Relaxed crystal structures

SiBr2 (R-3), relaxed in r2SCAN+D4:
{"group": "R-3", "cell": {"a": 16.674, "c": 7.724}, "sites": [["Si", "18f", 0.1502, 0.1192, 0.0357], ["Br", "18f", 0.1681, 0.1358, 0.3202], ["Br", "18f", 0.2773, 0.2187, -0.1035]]}

Ga3SiCl6 (R3), relaxed in r2SCAN+D4:
{"group": "R3", "cell": {"a": 14.767, "c": 9.106}, "sites": [["Si", "3a", 0, 0, 0], ["Si", "3a", 0, 0, 0.2534], ["Ga", "9b", 0.084, -0.0899, -0.0862], ["Ga", "9b", 0.3409, 0.1473, -0.2062], ["Cl", "9b", 0.1483, 0.0934, 0.3334], ["Cl", "9b", 0.1087, -0.0634, -0.3306], ["Cl", "9b", 0.2459, -0.0225, 0.0025], ["Cl", "9b", -0.0016, -0.2607, -0.0474]]}

Ga2SiBr6 (P-1), relaxed in r2SCAN+D4:
{"group": "P-1", "cell": {"a": 7.285, "b": 6.884, "c": 15.515, "alpha": 112.41, "beta": 112.33, "gamma": 62.43}, "sites": [["Ga", "2i", 0.0465, -0.0575, 0.174], ["Ga", "2i", 0.3945, 0.1823, 0.1526], ["Si", "2i", 0.0918, -0.0587, 0.3346], ["Br", "2i", -0.21, -0.2126, 0.0597], ["Br", "2i", -0.0664, 0.3116, 0.1598], ["Br", "2i", 0.3716, -0.2644, 0.1262], ["Br", "2i", 0.2029, 0.2163, 0.4358], ["Br", "2i", -0.2136, -0.0033, 0.3588], ["Br", "2i", 0.3355, -0.3825, 0.3706]]}

Ga2SiBr6 (P-1), relaxed in r2SCAN+D4:
{"group": "P-1", "cell": {"a": 8.905, "b": 7.101, "c": 15.417, "alpha": 62.73, "beta": 50.27, "gamma": 87.3}, "sites": [["Ga", "2i", 0.0235, 0.0595, 0.1438], ["Ga", "2i", 0.531, 0.2168, -0.1903], ["Si", "2i", -0.0023, 0.0719, 0.3046], ["Br", "2i", -0.326, -0.0995, 0.2564], ["Br", "2i", 0.2151, 0.4024, -0.0716], ["Br", "2i", 0.2158, -0.1754, 0.0799], ["Br", "2i", 0.3121, 0.2407, 0.2129], ["Br", "2i", -0.2152, 0.2409, 0.3921], ["Br", "2i", -0.1252, -0.2864, 0.4723]]}

Si2Te3I2 (P-1), relaxed in r2SCAN+D4:
{"group": "P-1", "cell": {"a": 6.507, "b": 8.12, "c": 11.189, "alpha": 109.54, "beta": 102.84, "gamma": 94.62}, "sites": [["Si", "2i", 0.0647, -0.0965, 0.1058], ["Si", "2i", 0.1466, -0.3009, 0.3082], ["Te", "2i", 0.2705, 0.1582, 0.0786], ["Te", "2i", -0.0395, -0.0401, 0.3191], ["Te", "2i", 0.2864, -0.337, 0.111], ["I", "2i", 0.4475, -0.2554, 0.4988], ["I", "2i", -0.1182, -0.5502, 0.2907]]}

Si5Te8I2Br2 (P1), relaxed in r2SCAN+D4:
{"group": "P1", "cell": {"a": 6.856, "b": 6.52, "c": 19.036, "alpha": 87.27, "beta": 62.04, "gamma": 59.48}, "sites": [["Si", "1a", 0, 0, 0], ["Si", "1a", -0.0217, 0.0164, 0.1726], ["Si", "1a", -0.0222, 0.0154, 0.3413], ["Si", "1a", 0.0076, -0.0158, -0.1706], ["Si", "1a", 0.0088, -0.0211, -0.338], ["Te", "1a", 0.2431, 0.1022, 0.0436], ["Te", "1a", -0.2708, -0.0767, 0.1298], ["Te", "1a", 0.2382, -0.337, 0.2195], ["Te", "1a", -0.2869, 0.3675, 0.297], ["Te", "1a", 0.2606, -0.3593, -0.1204], ["Te", "1a", -0.2491, 0.3454, -0.0512], ["Te", "1a", 0.2768, 0.0578, -0.3025], ["Te", "1a", -0.2462, -0.1136, -0.2105], ["I", "1a", 0.2379, 0.1089, 0.3725], ["I", "1a", -0.2801, -0.0791, 0.464], ["Br", "1a", 0.2467, -0.338, -0.4452], ["Br", "1a", -0.2447, 0.3072, -0.3677]]}

SiI2 (P-1), relaxed in r2SCAN+D4:
{"group": "P-1", "cell": {"a": 7.983, "b": 7.961, "c": 7.698, "alpha": 84.47, "beta": 94.24, "gamma": 86.03}, "sites": [["Si", "2i", 0.1673, 0.0969, -0.0712], ["Si", "2i", 0.1152, -0.188, 0.0228], ["I", "2i", 0.3791, 0.2092, 0.1227], ["I", "2i", 0.2201, 0.1401, -0.3803], ["I", "2i", 0.2826, -0.2993, 0.2926], ["I", "2i", 0.134, -0.3746, -0.2103]]}
